Relaxed structures from a DFT study of one NH3 molecule in hydrogenated amorphous carbon (a-C:H) with 36% H (modelled as C96H54)

They can include metastable forms, forms that only their symmetry keeps from distorting, and reference structures, such as a clean host or a free molecule. Many lattices were held, and may come from another functional. Learned potentials proposed many of the starting structures, and made any amorphous part.

A cell of the film with one added NH3 (96 C, 57 H and 1 N atoms), relaxed in r2SCAN+rVV10:
154
Lattice="10.7473 0.3536 -0.4012 0.3643 10.5451 0.0131 -0.4098 0.0125 10.3852" pbc="T T T"
C 3.945 3.264 -0.135
C 10.036 5.82 -0.057
H 1.253 2.869 0.014
C 3.44 7.893 0.161
C 0.476 8.004 0.206
C 9.818 10.351 0.188
H 5.872 2.493 0.342
C 6.459 5.508 0.254
C 7.772 5.828 0.25
H 3.565 2.403 0.419
C 8.136 8.339 0.382
H 3.933 4.127 0.544
H 1.266 4.976 0.466
N 2.901 0.432 0.56
H 10.621 1.593 0.601
H 2.674 6.006 0.739
C 10.355 8.088 0.768
C 6.715 8.754 0.768
H 4.176 10.572 0.781
C 5.514 6.584 0.88
C 9.782 1.038 1.042
H 8.918 1.717 0.998
C 8.327 6.95 1.047
C 9.312 9.129 1.007
C 9.841 6.736 1.137
H 3.302 8.236 1.191
H 2.613 10.528 1.217
H 6.722 9.738 1.257
H 4.702 6.087 1.419
C 6.246 7.63 1.774
H 4.212 1.395 2.238
C 7.566 7.121 2.302
C 8.931 9.345 2.446
C 10.052 0.801 2.55
C 10.364 6.302 2.485
H 1.643 1.874 2.701
H 3.595 3.691 2.728
H 0.427 5.224 2.826
H 4.924 9.087 2.781
H 7.468 6.202 2.89
H 9.881 1.774 3.028
C 5.58 8.24 3.021
H 5.885 2.818 3.16
H 10.649 3.876 3.222
C 8.081 8.252 3.172
C 9.38 10.395 3.155
C 1.795 0.954 3.274
C 4.416 1.25 3.301
C 0.755 0.104 3.364
H 5.139 0.432 3.394
H 4.506 5.803 3.357
H 8.103 3.802 3.475
H 7.837 2.025 3.586
H 4.966 7.526 3.579
C 4.005 3.673 3.746
C 10.05 6.722 3.743
C 5.05 2.546 3.818
C 6.78 8.674 3.844
H 1.252 9.715 3.931
C 4.712 4.962 4.006
C 3.101 0.902 4.059
H 1.919 3.341 4.135
C 10.14 3.94 4.174
C 9.103 7.776 4.17
C 8.795 3.923 4.3
C 7.737 1.385 4.447
C 8.691 10.733 4.432
H 3.548 10.441 4.514
C 2.838 3.334 4.732
C 5.629 5.032 4.973
H 6.215 5.938 5.141
C 6.861 9.212 5.055
C 2.996 1.9 5.266
C 5.511 2.473 5.279
H 2.31 5.292 5.265
C -0.002 5.813 5.313
C 9.243 8.515 5.299
H 0.873 1.477 5.416
C 8.247 9.659 5.502
C 6.807 1.663 5.551
C 8.411 4.203 5.673
H 5.995 9.402 5.688
H 6.428 0.69 5.803
C -0.038 4.29 5.786
C 2.535 4.376 5.821
H 0.487 8.857 5.788
C 5.799 3.88 5.909
C 10.606 8.498 5.96
C 1.75 1.519 6.068
C 4.331 1.843 6.097
C 0.356 6.722 6.235
H 4.523 0.777 6.292
C 9.531 4.574 6.344
H 10.138 10.81 6.322
H 1.88 0.514 6.507
C 7.232 3.795 6.522
C 1.266 3.973 6.58
H 3.72 5.865 6.723
C 7.435 2.275 6.904
C 3.515 4.822 6.954
C 8.253 10.101 7.048
H 5.332 6.655 7.118
C 1.564 2.524 7.155
C 4.821 4.046 7.162
H 7.456 5.756 7.24
C 9.223 0.327 7.256
C 8.926 1.841 7.343
C 4.3 2.599 7.458
C 0.828 6.302 7.481
H 8.34 9.124 7.537
C 9.894 2.73 7.674
C 7.223 4.772 7.672
C 9.685 4.261 7.82
C 1.22 4.932 7.793
C 7.117 10.77 7.838
C 6.529 1.558 7.946
C 0.046 8.434 7.867
C 2.873 2.486 8.008
C 5.766 4.824 8.204
C 5.411 6.315 8.157
C 10.418 9.896 8.163
C 0.599 2.127 8.32
C 2.659 4.85 8.298
H 2.839 1.47 8.432
C 0.62 7.241 8.431
H 6.487 10.094 8.399
H 0.799 1.082 8.584
C 5.202 2.035 8.599
C 8.371 4.447 8.638
H 6.278 6.85 8.552
H 4.754 1.092 8.947
C 0.275 4.417 8.9
H 8.183 3.439 9.029
C 4.233 6.651 8.986
H 5.918 8.589 9.043
C 2.585 3.478 9.089
C 3.061 6.022 9.109
C 1.058 3.172 9.364
C 5.814 4.315 9.667
H 7.883 8.304 9.682
C 10.607 9.828 9.69
H 6.786 3.857 9.77
C 8.473 5.331 9.842
H 4.77 9.629 9.835
C 5.008 3.03 9.87
C 0.778 6.896 9.857
H 2.705 8.696 9.863
H 8.604 10.669 9.894
H 2.256 0.134 10.005
C 5.355 8.716 9.968
C 0.181 5.41 10.093
C 2.257 6.659 10.229
C 4.448 7.525 10.171
H 0.724 10.103 10.334

A cell of the film with one added NH3 (96 C, 57 H and 1 N atoms), relaxed in r2SCAN+rVV10:
154
Lattice="10.7473 0.3536 -0.4012 0.3643 10.5451 0.0131 -0.4098 0.0125 10.3852" pbc="T T T"
C 9.918 5.794 -0.087
H 1.116 2.849 -0.019
C 3.309 7.906 0.134
C 6.333 5.521 0.203
C 7.649 5.83 0.205
C 0.368 7.964 0.174
C 9.795 10.34 0.194
H 3.463 2.26 0.31
H 5.737 2.598 0.315
H 7.079 1.143 0.38
H 1.154 4.946 0.434
C 8.029 8.34 0.362
H 3.733 3.98 0.59
H 2.559 6.013 0.719
C 10.25 8.057 0.74
C 5.39 6.58 0.846
C 6.602 8.733 0.762
H 9.188 1.82 0.909
C 8.214 6.94 1.013
C 9.228 9.115 0.993
H 0.106 0.99 1.092
C 9.883 0.988 1.052
C 9.725 6.711 1.107
H 3.175 8.246 1.168
H 6.604 9.695 1.276
N 6.953 1.419 1.356
H 4.58 6.071 1.378
H 5.974 1.237 1.572
C 6.132 7.603 1.749
H 7.478 0.739 1.908
H 4.112 1.275 2.231
C 7.455 7.097 2.271
C 8.854 9.31 2.44
H 1.657 1.699 2.547
C 10.242 6.276 2.457
C 10.006 0.749 2.581
H 3.481 3.628 2.7
H 0.306 5.198 2.797
H 4.801 9.049 2.76
H 7.367 6.172 2.853
H 9.811 1.722 3.05
C 5.466 8.209 2.999
H 5.785 2.778 3.146
C 7.971 8.225 3.149
C 1.76 0.849 3.233
H 10.536 3.843 3.191
C 9.313 10.348 3.165
C 4.333 1.185 3.304
H 4.384 5.751 3.308
C 0.689 0.066 3.442
H 5.067 0.379 3.42
H 7.991 3.767 3.434
H 7.772 2.009 3.607
H 4.863 7.488 3.56
C 3.893 3.619 3.717
C 9.929 6.691 3.717
C 4.948 2.501 3.796
C 6.667 8.651 3.819
C 4.594 4.915 3.964
C 3.028 0.84 4.063
H 1.807 3.275 4.106
C 10.024 3.909 4.142
H 1.16 9.771 4.145
C 8.98 7.739 4.153
C 8.678 3.893 4.264
C 7.649 1.353 4.45
C 8.598 10.696 4.432
H 3.483 10.391 4.542
C 2.726 3.284 4.705
C 5.51 4.996 4.931
C 10.63 6.135 4.883
C 6.745 9.184 5.032
H 6.091 5.905 5.094
H 2.191 5.248 5.221
C 2.894 1.857 5.251
C 5.403 2.438 5.26
C 9.116 8.473 5.287
H 0.771 1.44 5.383
C 10.592 4.612 5.355
C 6.7 1.63 5.541
C 8.128 9.622 5.492
C 8.294 4.174 5.639
H 5.876 9.366 5.664
H 6.321 0.658 5.795
C 2.417 4.339 5.788
H 0.352 8.828 5.762
C 5.682 3.852 5.876
C 10.482 8.464 5.937
C 1.641 1.481 6.044
C 4.224 1.814 6.085
C 0.239 6.691 6.205
H 4.417 0.751 6.295
C 9.413 4.544 6.311
H 10.014 10.781 6.308
H 1.763 0.479 6.492
C 7.113 3.774 6.491
C 1.149 3.941 6.55
H 3.588 5.843 6.688
C 7.318 2.254 6.889
C 3.392 4.799 6.921
C 8.133 10.073 7.043
C 1.445 2.492 7.124
C 4.703 4.034 7.125
H 5.186 6.671 7.069
H 7.345 5.746 7.191
C 8.806 1.815 7.328
C 9.469 10.843 7.259
C 4.184 2.583 7.436
C 0.712 6.272 7.45
C 10.675 8.755 7.439
H 8.217 9.099 7.537
C 7.102 4.768 7.631
C 9.772 2.705 7.651
C 9.562 4.236 7.789
C 1.103 4.904 7.764
C 7.001 10.756 7.837
C 6.414 1.548 7.936
C 2.752 2.461 7.978
C 5.283 6.331 8.107
C 10.312 9.862 8.143
C 5.642 4.836 8.155
C 0.477 2.097 8.289
C 2.543 4.83 8.276
H 2.72 1.443 8.406
C 0.504 7.209 8.4
H 6.372 10.087 8.405
H 6.151 6.873 8.492
H 0.681 1.054 8.561
C 5.084 2.034 8.585
C 8.244 4.436 8.602
H 4.636 1.095 8.945
C 0.152 4.391 8.868
H 8.045 3.432 8.998
C 4.111 6.66 8.953
H 5.745 8.672 9.033
C 2.451 3.449 9.059
C 2.947 6.014 9.084
C 0.93 3.145 9.33
C 5.666 4.338 9.615
H 6.629 3.859 9.729
H 7.769 8.315 9.661
C 10.543 9.787 9.665
C 4.864 3.054 9.829
C 8.351 5.321 9.804
C 0.661 6.863 9.825
H 2.582 8.726 9.844
H 4.611 9.659 9.943
H 8.596 10.714 9.911
C 5.215 8.744 9.983
C 0.066 5.38 10.064
C 4.319 7.536 10.147
C 3.388 3.206 10.211
C 2.138 6.657 10.201
H 0.702 10.022 10.289

A cell of the film with one added NH3 (96 C, 57 H and 1 N atoms), relaxed in r2SCAN+rVV10:
154
Lattice="10.3163 0.1272 0.0438 0.1271 10.4999 -0.0639 0.0438 -0.0637 10.2282" pbc="T T T"
C 4.462 6.599 0.026
C 3.781 0.327 0.089
C 6.369 8.515 0.086
C 8.231 10.04 0.132
C 9.698 10.383 0.235
C 5.033 4.103 0.25
H 9.637 0.958 0.441
H 6.403 1.63 0.542
H 3.888 7.403 0.492
C 0.977 8.388 0.743
H 8.831 2.933 0.909
C 2.276 9.19 0.85
C 4.744 0.369 1.03
H 3.821 2.571 0.963
C 4.48 5.418 0.975
C 8.819 6.756 1.046
C 7.798 5.581 1.215
C 5.618 1.605 1.297
C 4.808 2.928 1.274
C 2.981 5.211 1.306
C 10.181 6.311 1.416
C 6.547 6.44 1.433
C 0.974 6.959 1.396
H 0.263 1.735 1.509
C 10.224 9.572 1.458
H 7.248 3.026 1.641
C 6.493 9.006 1.558
C 7.785 9.941 1.592
H 0.279 4.084 1.688
C 5.151 9.672 1.806
C 8.311 3.092 1.859
C 5.346 5.838 2.078
C 2.182 6.381 2.081
C 10.037 5.034 2.201
C 8.44 7.661 2.197
C 8.92 9.066 2.16
C 2.733 9.537 2.203
H 2.33 3.277 2.323
C 8.481 4.585 2.298
H 2.886 7.187 2.269
C 6.927 7.69 2.257
C 3.048 4.099 2.45
H 4.848 6.731 2.439
C 10.242 1.494 2.527
C 4.126 9.143 2.489
C 7.587 0.685 2.627
C 6.252 1.352 2.627
C 0.467 10.383 2.604
C 4.46 3.537 2.651
C 8.704 1.873 2.781
C 1.873 10.111 3.046
H 8.816 7.191 3.107
H 0.503 1.946 3.203
C 5.269 4.827 3.234
H 4.308 8.308 3.16
H 8.985 9.3 3.217
H 6.565 7.613 3.293
C 0.344 5.215 3.525
C 1.755 5.815 3.485
H 7.674 0.179 3.593
H 10.234 10.223 3.554
C 5.588 1.628 3.768
C 4.429 2.517 3.764
C 7.989 4.701 3.788
C 2.831 4.808 3.807
H 4.046 6.543 3.851
H 10.039 6.148 3.972
C 4.189 5.502 4.143
H 8.178 5.727 4.079
H 6.408 3.374 4.233
C 6.467 4.451 4.194
H 1.769 6.648 4.193
C 8.657 2.246 4.31
C 0.119 4.024 4.378
C 2.29 10.293 4.489
H 3.209 0.111 4.558
C 8.965 3.768 4.613
H 9.491 1.674 4.746
C 3.551 2.649 4.779
C 2.548 3.769 4.884
H 6.325 0.108 5.035
H 1.572 0.588 5.024
C 1.117 3.348 4.951
C 6.208 1.192 5.073
H 4.176 8.418 5.202
H 8.88 8.726 5.2
C 7.491 1.949 5.293
C 2.16 9.028 5.287
H 9.118 6.566 5.401
C 4.748 5.534 5.536
H 7.273 9.402 5.513
H 3.591 1.969 5.628
H 0.904 2.468 5.561
C 5.955 4.926 5.62
C 3.181 8.196 5.594
H 1.164 8.783 5.666
H 5.553 1.406 5.923
H 2.759 4.248 5.861
C 8.087 8.823 5.949
C 8.259 6.413 6.042
C 8.699 3.828 6.125
C 7.656 2.745 6.351
C 7.592 7.493 6.418
H 1.04 5.484 6.477
H 9.626 3.572 6.646
C 3.095 7.115 6.56
C 4.004 6.083 6.669
C 8.144 5.133 6.771
C 6.62 4.732 6.997
H 8.598 10.534 7.243
C 0.92 6.232 7.257
H 5.704 8.007 7.332
C 8.547 9.438 7.266
C 6.805 3.274 7.389
C 1.921 7.176 7.47
H 9.535 9.046 7.517
C 6.713 7.707 7.649
H 4.014 4.291 7.805
C 4.274 5.354 7.973
H 2.478 10.057 7.986
H 1.087 2.784 8.085
C 8.911 5.471 8.067
C 10.079 6.425 8.062
H 3.775 8.92 8.23
C 7.458 8.954 8.245
H 10.214 1.792 8.293
C 5.87 5.301 8.26
H 6.731 9.775 8.299
H 9.32 4.53 8.458
C 1.813 8.104 8.526
C 2.797 9.222 8.639
C 6.647 3.042 8.696
C 6.59 6.555 8.719
N 0.558 2.244 8.771
H 6.966 2.106 9.145
C 7.967 6.061 9.118
C 10.003 7.318 9.13
H 1.213 1.604 9.222
C 3.602 5.791 9.264
C 6.283 4.271 9.507
C 0.79 7.961 9.477
H 3.741 1.106 9.619
H 1.936 4.418 9.556
H 10.304 10.104 9.551
H 4.335 3.77 9.734
C 7.818 8.641 9.693
C 8.686 7.263 9.841
H 5.736 9.114 9.774
H 7.612 0.259 9.871
H 8.422 4.13 9.928
C 2.673 5.09 9.995
C 2.987 9.684 10.039
C 7.659 4.89 10.068
C 5.987 6.995 10.15

A cell of the film with one added NH3 (96 C, 57 H and 1 N atoms), relaxed in r2SCAN+rVV10:
154
Lattice="10.3163 0.1272 0.0438 0.1271 10.4999 -0.0639 0.0438 -0.0637 10.2282" pbc="T T T"
C 4.459 6.593 0.02
C 3.786 0.317 0.088
C 6.366 8.512 0.086
C 8.227 10.037 0.132
C 5.033 4.097 0.246
C 9.695 10.374 0.235
H 9.642 0.951 0.434
H 6.403 1.625 0.543
H 3.883 7.395 0.487
C 0.978 8.385 0.74
H 8.818 2.925 0.905
C 2.277 9.186 0.853
C 4.745 0.365 1.032
H 3.822 2.566 0.961
C 4.479 5.412 0.969
C 8.818 6.756 1.04
C 7.796 5.58 1.21
C 5.618 1.601 1.298
C 4.809 2.923 1.271
C 2.979 5.202 1.298
C 10.18 6.308 1.405
C 6.544 6.436 1.429
C 0.974 6.954 1.387
H 0.267 1.727 1.51
C 10.222 9.568 1.458
H 7.243 3.024 1.646
C 6.49 9.001 1.559
C 7.782 9.937 1.593
H 0.282 4.08 1.689
C 5.149 9.668 1.81
C 8.307 3.09 1.86
C 5.344 5.833 2.072
C 2.182 6.375 2.07
C 10.036 5.034 2.193
C 8.438 7.657 2.194
C 8.918 9.062 2.16
C 2.73 9.539 2.205
H 2.332 3.272 2.323
C 8.481 4.584 2.292
H 2.888 7.181 2.255
C 6.925 7.684 2.255
C 3.048 4.096 2.445
H 4.844 6.727 2.432
C 10.242 1.491 2.528
C 4.123 9.142 2.491
C 7.586 0.682 2.629
C 6.251 1.35 2.629
C 4.46 3.534 2.648
C 0.464 10.38 2.605
C 8.704 1.871 2.78
H 8.816 7.185 3.102
C 1.87 10.111 3.05
H 0.503 1.946 3.203
C 5.269 4.824 3.229
H 4.301 8.305 3.162
H 8.983 9.294 3.217
H 6.564 7.605 3.291
C 0.343 5.215 3.516
C 1.756 5.815 3.475
H 7.675 0.177 3.594
H 10.229 10.223 3.554
C 5.587 1.628 3.769
C 4.427 2.515 3.763
C 7.989 4.7 3.783
C 2.83 4.807 3.801
H 4.049 6.541 3.848
H 10.04 6.151 3.962
C 4.189 5.5 4.138
H 8.177 5.728 4.071
H 6.41 3.371 4.225
C 6.468 4.448 4.188
H 1.77 6.649 4.18
C 8.66 2.248 4.308
C 0.121 4.025 4.369
C 2.287 10.295 4.492
H 3.208 0.106 4.558
C 8.967 3.77 4.607
H 9.496 1.681 4.747
C 3.547 2.649 4.776
C 1.114 3.345 4.945
C 2.543 3.77 4.876
H 6.323 0.112 5.039
H 1.578 0.593 5.035
C 6.209 1.196 5.075
H 4.169 8.412 5.194
H 8.86 8.729 5.192
C 7.495 1.949 5.291
C 2.156 9.028 5.29
H 9.113 6.568 5.394
C 4.748 5.527 5.53
H 7.248 9.392 5.508
H 3.575 1.97 5.625
H 0.91 2.49 5.588
C 5.956 4.921 5.615
C 3.175 8.189 5.588
H 1.161 8.783 5.669
H 5.554 1.414 5.924
H 2.749 4.242 5.856
C 8.068 8.821 5.943
C 8.255 6.413 6.038
C 8.705 3.83 6.12
C 7.665 2.744 6.349
C 7.584 7.489 6.415
H 1.028 5.481 6.468
H 9.639 3.578 6.632
C 3.093 7.106 6.553
C 4.005 6.076 6.663
C 8.145 5.132 6.766
C 6.622 4.729 6.993
C 0.913 6.234 7.244
H 8.57 10.535 7.234
H 5.696 7.998 7.328
C 8.526 9.44 7.259
C 6.812 3.272 7.386
C 1.919 7.167 7.462
H 9.517 9.049 7.509
H 0.545 0.385 7.583
C 6.706 7.702 7.646
N 0.638 1.385 7.768
H 4.013 4.285 7.797
H 2.655 9.975 7.944
H 10.003 1.843 7.984
C 4.275 5.346 7.966
C 8.91 5.475 8.06
C 10.076 6.432 8.054
C 7.446 8.951 8.243
C 5.87 5.296 8.255
H 3.841 8.772 8.331
H 6.715 9.77 8.3
H 9.323 4.533 8.449
C 1.824 8.089 8.526
H 1.126 1.453 8.663
C 6.65 3.039 8.692
C 6.587 6.551 8.715
C 2.859 9.157 8.656
H 6.961 2.1 9.142
C 7.965 6.061 9.114
C 10.001 7.324 9.123
C 3.603 5.783 9.256
C 6.282 4.267 9.503
H 1.959 4.394 9.531
C 0.794 7.962 9.471
H 3.739 1.093 9.616
H 10.298 10.091 9.554
H 4.338 3.761 9.728
C 7.812 8.64 9.691
C 8.684 7.265 9.836
H 5.731 9.112 9.777
H 7.609 0.257 9.872
H 8.419 4.13 9.924
C 2.675 5.079 9.986
C 3.001 9.665 10.043
C 7.656 4.891 10.063
C 5.983 6.991 10.147

A cell of the film with one added NH3 (96 C, 57 H and 1 N atoms), relaxed in r2SCAN+rVV10:
154
Lattice="10.3163 0.1272 0.0438 0.1271 10.4999 -0.0639 0.0438 -0.0637 10.2282" pbc="T T T"
C 4.367 6.566 -0.001
C 3.687 0.293 0.062
C 6.275 8.482 0.059
C 8.136 10.007 0.105
C 4.937 4.07 0.223
C 9.602 10.351 0.208
H 9.54 0.926 0.413
H 6.307 1.598 0.515
H 3.792 7.37 0.466
C 0.882 8.355 0.716
C 2.182 9.156 0.824
H 3.726 2.537 0.937
H 8.73 2.898 0.882
C 4.384 5.385 0.948
C 4.65 0.336 1.004
C 8.724 6.723 1.019
C 4.713 2.895 1.247
C 7.702 5.549 1.188
C 5.523 1.572 1.27
C 2.886 5.178 1.28
C 10.086 6.278 1.389
C 6.451 6.407 1.406
C 0.878 6.926 1.37
C 10.13 9.54 1.431
H 0.167 1.702 1.484
C 6.398 8.973 1.532
H 7.15 2.994 1.62
C 7.69 9.909 1.565
H 0.184 4.051 1.663
C 8.214 3.059 1.835
C 5.056 9.639 1.78
C 5.251 5.805 2.052
C 2.086 6.348 2.055
C 8.825 9.034 2.133
C 9.941 5.001 2.175
H 2.79 7.154 2.244
C 8.345 7.629 2.171
C 6.832 7.657 2.231
C 2.639 9.504 2.176
H 2.235 3.244 2.298
C 8.386 4.552 2.272
C 2.953 4.067 2.424
H 4.752 6.698 2.412
C 10.147 1.461 2.502
C 4.031 9.11 2.462
C 7.491 0.652 2.601
C 6.156 1.319 2.6
C 4.365 3.504 2.625
C 0.372 10.35 2.577
C 8.609 1.84 2.756
C 1.778 10.079 3.019
H 8.72 7.159 3.081
H 4.213 8.276 3.135
H 0.408 1.914 3.178
C 5.174 4.795 3.207
H 8.89 9.268 3.191
H 6.47 7.581 3.267
C 0.248 5.181 3.5
C 1.659 5.783 3.459
H 10.14 10.191 3.527
H 7.578 0.146 3.566
C 5.493 1.595 3.741
C 4.334 2.484 3.737
C 7.893 4.667 3.762
C 2.735 4.775 3.781
H 3.95 6.51 3.824
H 9.943 6.115 3.946
C 4.093 5.47 4.117
H 8.083 5.694 4.054
H 6.312 3.342 4.208
C 6.371 4.419 4.168
H 1.673 6.615 4.168
C 8.562 2.213 4.284
C 10.34 4.118 4.397
H 3.115 0.079 4.53
C 2.196 10.261 4.461
C 8.87 3.734 4.588
H 9.395 1.639 4.721
C 3.456 2.616 4.753
C 1.022 3.315 4.927
C 2.453 3.736 4.859
H 6.228 0.074 5.008
H 1.48 0.557 4.997
C 6.112 1.158 5.046
H 4.08 8.386 5.174
H 8.791 8.691 5.176
C 7.395 1.915 5.267
C 2.064 8.996 5.261
H 9.026 6.531 5.376
H 0.808 2.436 5.537
C 4.652 5.501 5.509
H 7.184 9.369 5.483
H 3.496 1.936 5.601
C 5.86 4.895 5.593
C 3.085 8.164 5.567
H 1.069 8.752 5.64
H 2.664 4.215 5.835
H 5.457 1.373 5.896
C 7.996 8.79 5.923
C 8.165 6.379 6.017
C 8.603 3.793 6.1
C 7.558 2.712 6.324
C 7.499 7.46 6.392
H 0.945 5.449 6.452
C 2.999 7.082 6.533
H 9.527 3.533 6.625
C 3.909 6.051 6.642
C 8.049 5.099 6.745
C 6.525 4.7 6.971
C 0.826 6.199 7.231
C 8.453 9.406 7.241
H 8.503 10.502 7.218
H 5.611 7.974 7.304
C 6.708 3.241 7.362
C 1.825 7.143 7.443
H 9.442 9.015 7.494
C 6.62 7.675 7.622
H 3.918 4.26 7.777
C 4.179 5.322 7.946
H 1.066 2.751 8.038
C 8.817 5.437 8.041
C 9.984 6.392 8.035
H 2.382 10.026 7.963
H 10.313 1.638 8.189
C 5.775 5.268 8.233
H 3.679 8.888 8.202
C 7.364 8.921 8.219
H 6.636 9.742 8.273
H 9.227 4.496 8.432
C 1.718 8.072 8.499
C 2.702 9.189 8.613
N 0.507 2.205 8.694
C 6.553 3.01 8.669
C 6.495 6.522 8.692
H 6.878 2.076 9.117
C 7.872 6.028 9.092
C 9.908 7.285 9.104
C 3.507 5.759 9.238
H 1.163 1.684 9.278
C 0.695 7.928 9.45
C 6.187 4.238 9.48
H 1.839 4.391 9.528
H 10.208 10.072 9.524
H 3.647 1.07 9.59
H 4.24 3.737 9.707
C 7.723 8.608 9.667
H 5.641 9.081 9.747
H 7.517 0.226 9.844
C 8.591 7.23 9.815
H 8.326 4.097 9.901
C 7.563 4.857 10.041
C 2.578 5.059 9.969
C 2.894 9.649 10.013
C 5.891 6.962 10.123

A cell of the film with one added NH3 (96 C, 57 H and 1 N atoms), relaxed in r2SCAN+rVV10:
154
Lattice="10.3163 0.1272 0.0438 0.1271 10.4999 -0.0639 0.0438 -0.0637 10.2282" pbc="T T T"
C 4.529 6.609 0.019
C 6.439 8.531 0.081
C 8.312 10.041 0.134
C 3.782 0.353 0.165
C 5.108 4.111 0.24
C 9.778 10.384 0.243
H 9.717 0.96 0.449
H 6.436 1.611 0.498
H 3.95 7.411 0.482
C 1.036 8.38 0.768
H 8.929 2.946 0.911
C 2.332 9.172 0.888
H 3.89 2.594 0.956
C 4.551 5.427 0.967
C 4.784 0.377 1.058
C 8.887 6.76 1.055
C 7.865 5.59 1.219
C 5.676 1.609 1.28
C 4.881 2.94 1.262
C 3.051 5.214 1.299
C 10.247 6.31 1.422
C 6.614 6.453 1.431
C 1.037 6.957 1.408
H 0.362 1.722 1.514
C 10.293 9.574 1.474
H 7.337 3.019 1.618
C 6.561 9.017 1.557
C 7.858 9.95 1.591
H 0.354 4.084 1.702
C 5.217 9.675 1.813
C 8.396 3.099 1.856
C 5.414 5.849 2.071
C 2.252 6.383 2.078
C 10.107 5.037 2.206
C 8.506 7.669 2.204
C 8.985 9.074 2.168
C 2.799 9.519 2.238
H 2.408 3.283 2.322
C 8.553 4.59 2.299
H 2.957 7.191 2.258
C 6.993 7.701 2.256
C 3.123 4.109 2.444
H 4.911 6.741 2.429
C 10.329 1.495 2.533
C 4.2 9.138 2.508
C 7.666 0.7 2.616
C 6.336 1.374 2.596
C 4.535 3.551 2.639
C 0.538 10.382 2.622
C 8.792 1.882 2.777
H 8.878 7.2 3.116
C 1.941 10.103 3.075
H 0.59 1.95 3.207
C 5.344 4.841 3.228
H 4.397 8.301 3.173
H 9.043 9.309 3.226
H 6.628 7.624 3.29
C 0.42 5.225 3.527
C 1.832 5.823 3.483
H 7.736 0.2 3.585
H 10.294 10.233 3.568
C 5.678 1.656 3.734
C 4.508 2.53 3.743
C 8.066 4.709 3.788
C 2.907 4.816 3.803
H 4.118 6.553 3.848
H 10.116 6.159 3.973
C 4.263 5.513 4.139
H 8.256 5.737 4.074
H 6.48 3.389 4.228
C 6.542 4.465 4.191
H 1.848 6.657 4.189
C 8.749 2.263 4.305
C 0.202 4.037 4.379
C 2.357 10.303 4.515
H 3.275 0.124 4.576
C 9.051 3.782 4.612
H 9.581 1.69 4.742
C 3.633 2.655 4.762
C 2.629 3.774 4.877
H 1.639 0.604 5.042
C 6.296 1.249 5.038
C 1.199 3.358 4.951
H 6.373 0.159 5.06
H 4.236 8.413 5.203
H 8.919 8.751 5.178
C 7.585 1.975 5.276
C 2.228 9.047 5.326
H 9.19 6.588 5.397
C 4.82 5.544 5.533
H 3.676 1.973 5.609
H 0.982 2.485 5.568
C 6.029 4.939 5.616
C 3.247 8.205 5.616
H 7.327 9.436 5.55
H 1.238 8.81 5.721
H 5.632 1.549 5.839
H 2.845 4.247 5.855
C 8.331 6.431 6.039
C 8.149 8.841 5.951
C 8.786 3.844 6.125
C 7.745 2.761 6.343
C 7.655 7.506 6.414
H 1.115 5.488 6.49
H 9.713 3.59 6.65
C 3.167 7.122 6.58
C 4.077 6.09 6.671
H 5.012 10.495 6.662
C 8.22 5.149 6.767
C 6.696 4.745 6.991
C 0.994 6.234 7.272
C 8.649 9.424 7.27
H 8.729 10.518 7.265
C 6.892 3.289 7.382
H 5.784 8.044 7.355
C 1.994 7.174 7.496
H 9.633 9.004 7.493
N 4.837 0.399 7.658
H 5.394 1.252 7.665
C 6.791 7.719 7.653
H 3.872 0.684 7.794
H 4.091 4.293 7.799
C 4.35 5.356 7.97
H 2.442 10.044 8.044
C 8.978 5.48 8.068
C 10.151 6.426 8.073
C 5.945 5.31 8.256
C 7.559 8.95 8.251
H 3.802 8.972 8.258
H 6.834 9.768 8.294
H 9.378 4.531 8.453
C 1.875 8.09 8.563
C 6.744 3.059 8.692
C 6.661 6.565 8.717
C 2.824 9.226 8.684
H 7.08 2.13 9.144
C 8.036 6.07 9.122
C 10.069 7.312 9.147
C 3.674 5.793 9.258
C 6.36 4.282 9.503
H 2.028 4.404 9.537
C 0.851 7.948 9.504
H 10.39 10.107 9.563
H 4.414 3.777 9.72
C 7.899 8.642 9.699
H 3.67 1.177 9.775
H 5.817 9.139 9.761
H 7.694 0.256 9.866
H 8.492 4.143 9.935
C 8.754 7.264 9.852
C 2.746 5.089 9.988
C 7.728 4.902 10.072
C 6.054 7.009 10.145
C 3.022 9.688 10.083
